Relaxed point defects in V5Ga2C3 (R-3m)

Each is one defect in a periodic cell, named by the atoms that it adds and removes. Nearby atoms may have rearranged, and its site needn't be the most stable one. Unless it was free, the lattice is the bulk crystal's, which may come from another functional.

O in place of one C atom (C26Ga18OV45, net moment 0.4 μB), relaxed in r2SCAN:
90
Lattice="-2.9192 3.3708 15.1814 -7.2979 -4.2135 15.1814 -1.4596 -0.8427 30.3628" pbc="T T T"
V -2.914 -1.683 6.499
V -1.457 0.841 6.5
C -1.457 -0.842 7.599
Ga -2.922 -1.687 10.784
Ga -1.453 0.843 10.787
V -4.376 -2.527 12.902
V -2.92 -0.008 12.881
C -2.92 1.689 13.94
C -5.835 -3.369 13.95
C -4.376 -0.841 13.951
C -1.455 -0.84 13.953
V -1.523 0.883 15.106
V -7.291 -4.209 15.189
V -2.905 -1.677 15.19
V -4.376 0.841 15.187
C -4.375 -2.526 16.421
C -2.909 0.012 16.404
V -5.834 -3.368 17.475
V -4.377 -0.842 17.477
V -1.461 -0.843 17.536
V -2.912 1.684 17.463
Ga -7.297 -4.213 19.579
Ga -5.833 -1.687 19.587
Ga -2.92 -1.686 19.588
Ga -4.377 0.844 19.579
V -5.837 -3.37 21.681
V -7.293 -0.843 21.683
V -4.377 -0.841 21.68
V -1.459 -0.842 21.683
V -2.919 1.688 21.681
C -7.296 -2.528 22.778
C -4.376 -2.527 22.776
C -5.835 0.001 22.777
C -2.917 0.002 22.777
V -7.295 -4.212 23.875
V -5.836 -1.684 23.874
V -2.917 -1.684 23.873
V -4.377 0.843 23.874
Ga -5.837 -3.37 25.968
Ga -7.295 -0.834 25.965
Ga -4.377 -0.84 25.966
Ga -1.455 -0.84 25.965
Ga -2.916 1.691 25.968
V -7.295 -4.212 28.083
V -8.748 -1.677 28.062
V -5.842 -1.676 28.061
V -2.916 -1.684 28.069
V -4.386 0.846 28.062
C -7.295 -2.529 29.134
C -4.372 -2.524 29.12
C -5.836 0.002 29.132
C -2.916 -0.003 29.121
V -5.767 -3.329 30.287
V -2.916 1.61 30.287
V -7.294 -0.855 30.369
V -4.379 -0.839 30.368
O -7.295 -4.211 31.585
C -8.757 -1.697 31.588
C -5.83 -1.697 31.583
C -2.916 -1.683 31.591
C -4.363 0.845 31.586
V -4.382 -2.53 32.644
V -2.917 0.007 32.644
V -7.295 -2.521 32.71
V -5.837 0.001 32.659
Ga -8.765 -3.362 34.78
Ga -5.827 -3.364 34.78
Ga -7.297 -0.837 34.769
Ga -4.376 -0.842 34.76
V -7.296 -2.524 36.864
V -5.835 0.001 36.861
C -7.296 -4.212 37.957
C -8.756 -1.684 37.959
C -5.835 -1.683 37.958
C -4.376 0.843 37.959
V -8.755 -3.37 39.055
V -5.836 -3.37 39.053
V -7.295 -0.841 39.056
V -4.377 -0.841 39.056
Ga -7.289 -2.53 41.146
Ga -5.835 0 41.147
V -8.745 -3.367 43.243
V -7.292 -0.85 43.242
C -8.757 -1.682 44.315
V -7.306 -2.518 45.55
C -8.767 -3.365 46.769
C -7.303 -0.83 46.765
V -8.749 -1.686 47.891
Ga -10.213 -2.539 49.962
V -10.215 -2.527 54.237

S in place of one C atom (C26Ga18SV45), relaxed in r2SCAN:
90
Lattice="-2.9192 3.3708 15.1814 -7.2979 -4.2135 15.1814 -1.4596 -0.8427 30.3628" pbc="T T T"
V -2.908 -1.679 6.488
V -1.459 0.831 6.489
C -1.459 -0.843 7.595
Ga -2.887 -1.667 10.821
Ga -1.458 0.807 10.822
V -4.378 -2.528 12.89
V -2.92 0.001 12.906
C -5.839 -3.371 13.943
C -4.38 -0.844 13.95
C -1.459 -0.842 13.957
C -2.918 1.687 13.951
V -2.919 -1.685 15.181
C -4.379 -2.528 16.405
C -2.917 0.001 16.413
V -5.839 -3.371 17.456
V -4.379 -0.841 17.457
V -1.46 -0.843 17.472
V -2.92 1.687 17.464
Ga -5.808 -1.705 19.541
Ga -2.951 -1.704 19.542
Ga -7.298 -4.213 19.567
Ga -4.379 0.841 19.567
V -7.182 -0.908 21.612
V -1.574 -0.909 21.613
V -5.831 -3.367 21.662
V -4.379 -0.851 21.662
V -2.929 1.692 21.67
C -7.285 -2.551 22.772
C -4.379 -2.528 22.767
C -5.811 0 22.772
C -2.946 0 22.772
V -7.305 -4.218 23.882
V -5.829 -1.692 23.874
V -2.93 -1.692 23.875
V -4.379 0.851 23.882
Ga -5.839 -3.371 25.977
Ga -7.281 -0.852 25.976
Ga -1.477 -0.853 25.976
Ga -4.379 -0.841 25.978
Ga -2.95 1.705 26.003
V -7.297 -4.213 28.088
V -8.758 -1.687 28.073
V -5.838 -1.687 28.08
V -2.921 -1.686 28.08
V -4.379 0.841 28.087
C -7.299 -2.527 29.133
C -4.38 -2.529 29.135
C -5.841 -0.001 29.131
C -2.917 0 29.133
V -8.756 -3.37 30.367
V -5.838 -3.371 30.366
V -7.299 -0.843 30.359
V -4.378 -0.844 30.363
V -1.459 -0.843 30.36
C -7.298 -4.213 31.601
C -8.756 -1.687 31.593
C -5.839 -1.687 31.593
C -2.918 -1.685 31.59
C -4.377 0.844 31.594
V -4.377 -2.527 32.646
V -5.837 -0.001 32.638
V -2.918 -0.001 32.646
V -7.297 -2.527 32.653
Ga -8.775 -3.361 34.749
Ga -5.821 -3.361 34.749
Ga -7.299 -0.807 34.723
Ga -4.38 -0.842 34.748
V -7.297 -2.395 36.794
V -5.845 0.004 36.844
S -7.298 -4.213 37.954
C -8.771 -1.662 37.954
C -5.824 -1.662 37.954
C -4.393 0.819 37.953
V -8.873 -3.305 39.114
V -5.724 -3.305 39.113
V -7.299 -0.831 39.056
V -4.372 -0.847 39.064
Ga -7.297 -2.509 41.158
Ga -5.837 -0.001 41.159
V -8.759 -3.371 43.255
V -7.299 -0.841 43.261
C -8.757 -1.687 44.314
V -10.216 -2.527 45.548
V -7.299 -2.529 45.54
V -5.839 0.001 45.544
C -8.758 -3.369 46.774
C -7.3 -0.843 46.774
V -8.756 -1.686 47.834
Ga -10.218 -2.548 49.931
V -10.218 -2.661 54.295

B in place of one C atom (BC26Ga18V45), relaxed in r2SCAN:
90
Lattice="-2.9192 3.3708 15.1814 -7.2979 -4.2135 15.1814 -1.4596 -0.8427 30.3628" pbc="T T T"
V -2.918 -1.685 6.495
V -1.46 0.841 6.495
C -1.46 -0.843 7.593
Ga -2.92 -1.686 10.786
Ga -1.458 0.842 10.787
V -4.378 -2.528 12.893
V -2.92 -0.001 12.889
C -5.839 -3.371 13.946
C -4.379 -0.843 13.946
C -1.461 -0.844 13.948
C -2.92 1.685 13.943
V -7.297 -4.213 15.18
V -2.919 -1.685 15.179
V -4.379 0.842 15.18
V -1.478 0.853 15.168
C -4.378 -2.528 16.412
C -2.922 -0.001 16.413
V -5.836 -3.37 17.47
V -1.498 -0.865 17.493
V -4.379 -0.846 17.47
V -2.919 1.685 17.468
Ga -7.296 -4.213 19.575
Ga -5.829 -1.691 19.583
Ga -2.929 -1.691 19.583
Ga -4.379 0.841 19.575
V -5.839 -3.371 21.679
V -7.297 -0.843 21.671
V -4.379 -0.842 21.679
V -1.461 -0.843 21.671
V -2.921 1.686 21.676
C -7.299 -2.528 22.773
C -4.379 -2.528 22.775
C -5.839 0 22.773
C -2.919 0 22.773
V -7.298 -4.214 23.871
V -5.839 -1.685 23.871
V -2.918 -1.685 23.871
V -4.379 0.843 23.871
Ga -5.84 -3.372 25.969
Ga -7.299 -0.842 25.968
Ga -4.378 -0.843 25.967
Ga -1.459 -0.842 25.967
Ga -2.918 1.687 25.969
V -7.297 -4.213 28.08
V -8.757 -1.683 28.07
V -5.838 -1.683 28.07
V -2.919 -1.685 28.071
V -4.38 0.842 28.07
C -7.298 -2.526 29.129
C -4.378 -2.528 29.124
C -5.839 0 29.127
C -2.92 -0.001 29.124
V -5.82 -3.36 30.349
V -2.919 1.665 30.349
V -7.298 -0.843 30.36
V -4.379 -0.842 30.362
B -7.298 -4.213 31.607
C -8.758 -1.683 31.594
C -5.837 -1.682 31.595
C -2.919 -1.685 31.596
C -4.38 0.841 31.594
V -4.379 -2.528 32.649
V -2.92 0 32.649
V -7.298 -2.485 32.673
V -5.841 0.002 32.651
Ga -8.759 -3.37 34.758
Ga -5.838 -3.37 34.757
Ga -7.298 -0.831 34.765
Ga -4.38 -0.842 34.757
V -7.298 -2.527 36.853
V -5.838 0 36.86
C -7.298 -4.214 37.95
C -8.757 -1.686 37.954
C -5.839 -1.686 37.955
C -4.378 0.843 37.954
V -8.757 -3.371 39.05
V -5.839 -3.371 39.05
V -7.298 -0.844 39.053
V -4.379 -0.843 39.053
Ga -7.298 -2.529 41.149
Ga -5.838 0 41.149
V -8.755 -3.371 43.252
V -7.296 -0.844 43.252
C -8.756 -1.686 44.31
V -7.298 -2.528 45.541
C -8.755 -3.373 46.776
C -7.295 -0.843 46.776
V -8.72 -1.707 47.855
Ga -10.217 -2.529 49.939
V -10.217 -2.527 54.232

H in place of one C atom (C26Ga18HV45), relaxed in r2SCAN:
90
Lattice="-2.9192 3.3708 15.1814 -7.2979 -4.2135 15.1814 -1.4596 -0.8427 30.3628" pbc="T T T"
V -2.917 -1.684 6.491
V -1.46 0.84 6.49
C -1.46 -0.843 7.59
Ga -2.919 -1.685 10.79
Ga -1.455 0.839 10.791
V -4.378 -2.528 12.898
V -2.92 -0.004 12.89
C -5.838 -3.371 13.95
C -4.379 -0.844 13.951
C -1.457 -0.841 13.965
C -2.91 1.68 13.956
V -1.509 0.871 15.144
V -7.293 -4.211 15.189
V -2.912 -1.681 15.187
V -4.378 0.837 15.19
C -4.378 -2.528 16.413
C -2.91 0 16.412
V -5.835 -3.369 17.473
V -4.379 -0.847 17.472
V -1.451 -0.837 17.47
V -2.91 1.68 17.46
Ga -7.298 -4.214 19.568
Ga -5.856 -1.675 19.562
Ga -2.901 -1.675 19.562
Ga -4.379 0.844 19.568
V -5.839 -3.371 21.667
V -7.297 -0.843 21.674
V -4.379 -0.842 21.668
V -1.459 -0.843 21.674
V -2.922 1.687 21.671
C -7.298 -2.529 22.769
C -4.379 -2.528 22.764
C -5.837 0 22.77
C -2.92 0.001 22.768
V -7.298 -4.213 23.868
V -5.837 -1.687 23.867
V -2.92 -1.686 23.864
V -4.378 0.843 23.869
Ga -5.843 -3.373 25.972
Ga -7.297 -0.843 25.97
Ga -4.375 -0.846 25.968
Ga -1.466 -0.846 25.968
Ga -2.92 1.691 25.973
V -7.297 -4.213 28.108
V -8.753 -1.682 28.071
V -5.841 -1.681 28.071
V -2.919 -1.686 28.085
V -4.383 0.844 28.071
C -7.298 -2.532 29.146
C -4.389 -2.534 29.138
C -5.839 0 29.133
C -2.919 0.011 29.137
V -5.789 -3.343 30.325
V -2.919 1.629 30.325
V -7.298 -0.851 30.368
V -4.383 -0.84 30.371
C -8.753 -1.693 31.593
C -5.843 -1.693 31.593
C -2.919 -1.685 31.598
C -4.374 0.851 31.593
H -7.297 -4.213 31.716
V -4.39 -2.534 32.641
V -2.919 0.011 32.641
V -7.299 -2.538 32.652
V -5.843 0.002 32.653
Ga -7.297 -0.863 34.743
Ga -4.378 -0.844 34.749
Ga -8.748 -3.375 34.757
Ga -5.847 -3.376 34.757
V -5.838 -0.001 36.849
V -7.298 -2.528 36.856
C -4.378 0.841 37.95
C -7.298 -4.213 37.954
C -8.759 -1.685 37.95
C -5.838 -1.685 37.951
V -7.299 -0.841 39.049
V -8.759 -3.37 39.051
V -5.837 -3.37 39.051
V -4.379 -0.842 39.05
Ga -5.839 0.005 41.15
Ga -7.298 -2.527 41.152
V -8.752 -3.369 43.253
V -7.296 -0.847 43.253
C -8.761 -1.684 44.328
V -7.305 -2.524 45.549
C -8.762 -3.363 46.775
C -7.307 -0.843 46.775
V -8.766 -1.681 47.834
Ga -10.216 -2.518 49.938
V -10.217 -2.529 54.232

P in place of one C atom (C26Ga18PV45), relaxed in r2SCAN:
90
Lattice="-2.9192 3.3708 15.1814 -7.2979 -4.2135 15.1814 -1.4596 -0.8427 30.3628" pbc="T T T"
V -2.909 -1.68 6.486
V -1.459 0.832 6.486
C -1.46 -0.843 7.593
Ga -2.882 -1.664 10.826
Ga -1.458 0.8 10.827
V -4.378 -2.528 12.889
V -2.92 0.001 12.909
C -5.839 -3.371 13.942
C -4.381 -0.845 13.95
C -1.459 -0.842 13.959
C -2.918 1.688 13.952
V -2.919 -1.685 15.181
C -4.379 -2.528 16.404
C -2.916 0.001 16.413
V -5.839 -3.371 17.453
V -4.379 -0.841 17.454
V -1.46 -0.843 17.473
V -2.92 1.687 17.463
Ga -5.802 -1.708 19.536
Ga -2.957 -1.707 19.536
Ga -7.296 -4.212 19.566
Ga -4.379 0.84 19.566
V -7.167 -0.918 21.607
V -1.59 -0.918 21.607
V -5.831 -3.366 21.662
V -4.378 -0.852 21.663
V -2.928 1.691 21.667
C -7.285 -2.551 22.772
C -4.379 -2.528 22.77
C -5.812 0 22.772
C -2.946 0 22.772
V -7.306 -4.218 23.882
V -5.829 -1.691 23.877
V -2.929 -1.691 23.877
V -4.379 0.852 23.882
Ga -5.84 -3.372 25.978
Ga -7.281 -0.852 25.975
Ga -1.477 -0.853 25.975
Ga -4.379 -0.84 25.979
Ga -2.956 1.708 26.008
V -7.297 -4.213 28.092
V -8.758 -1.687 28.072
V -5.837 -1.687 28.081
V -2.921 -1.686 28.081
V -4.378 0.841 28.091
C -7.299 -2.526 29.134
C -4.38 -2.529 29.136
C -5.841 -0.001 29.132
C -2.917 0 29.133
V -8.756 -3.37 30.368
V -5.839 -3.371 30.367
V -7.299 -0.843 30.357
V -4.378 -0.844 30.363
V -1.459 -0.843 30.359
C -7.297 -4.213 31.603
C -8.756 -1.687 31.592
C -5.839 -1.688 31.592
C -2.918 -1.685 31.59
C -4.377 0.845 31.594
V -4.377 -2.527 32.645
V -5.837 -0.001 32.635
V -2.918 -0.002 32.645
V -7.298 -2.526 32.654
Ga -7.299 -0.8 34.717
Ga -4.381 -0.841 34.747
Ga -8.775 -3.361 34.751
Ga -5.821 -3.361 34.751
V -7.298 -2.377 36.788
V -5.846 0.005 36.844
P -7.298 -4.213 37.954
C -8.771 -1.663 37.954
C -5.825 -1.662 37.954
C -4.392 0.82 37.954
V -8.889 -3.296 39.119
V -5.708 -3.295 39.119
V -7.299 -0.832 39.058
V -4.371 -0.847 39.063
Ga -7.297 -2.509 41.156
Ga -5.836 -0.001 41.16
V -8.759 -3.37 43.253
V -7.299 -0.841 43.262
C -8.757 -1.688 44.315
V -10.216 -2.527 45.55
V -7.299 -2.529 45.539
V -5.839 0.001 45.544
C -8.758 -3.369 46.774
C -7.3 -0.843 46.774
V -8.756 -1.686 47.835
Ga -10.218 -2.548 49.932
V -10.218 -2.679 54.3
